Relaxed surfaces of PtTl (P6/mmm)

Miller indices refer to the conventional cell with roughly a = 5.6 Å, c = 4.6 Å. A slab's termination, or an adsorbate's site, needn't be the most stable one. Unless it was free, the lattice is the bulk crystal's, which may come from another functional.

A (0001) slab with CO2H added as an adsorbate (CHO2Pt6Tl6), relaxed in RPBE with the first 7 atoms held:
16
Lattice="5.7629 0 0 -2.8814 4.9908 0 0 0 24.112" pbc="T T F"
Tl 2.881 1.664 5.966
Tl 0 0 8.104
Pt -1.408 2.514 8.44
Pt 1.408 2.514 8.44
Pt 0 4.953 8.44
Tl 2.881 1.664 10.753
Tl 0 3.327 10.859
Pt 4.309 2.438 13.13
Pt 1.393 2.453 13.227
Tl 2.813 4.911 13.255
Pt -0.086 4.981 13.42
H 3.935 1.619 15.246
C 2.482 0.401 15.359
O 3.417 1.213 15.999
O -1.319 4.975 16.075
Tl 0.907 2.86 16.235

A (0001) slab with CO2H added as an adsorbate (CHO2Pt6Tl6), relaxed in RPBE with the first 7 atoms held:
16
Lattice="5.7629 0 0 -2.8814 4.9908 0 0 0 24.112" pbc="T T F"
Tl 2.881 1.664 5.966
Tl 0 0 8.104
Pt -1.408 2.514 8.44
Pt 1.408 2.514 8.44
Pt 0 4.953 8.44
Tl 2.881 1.664 10.753
Tl 0 3.327 10.859
Pt 4.256 2.458 13.105
Tl 2.686 4.879 13.282
Pt 1.31 2.388 13.453
Pt -0.159 4.932 13.455
C 1.952 1.126 15.111
H 3.599 2.079 15.221
O 1.036 0.598 15.799
O 2.963 1.712 15.896
Tl 0.303 3.5 16.304
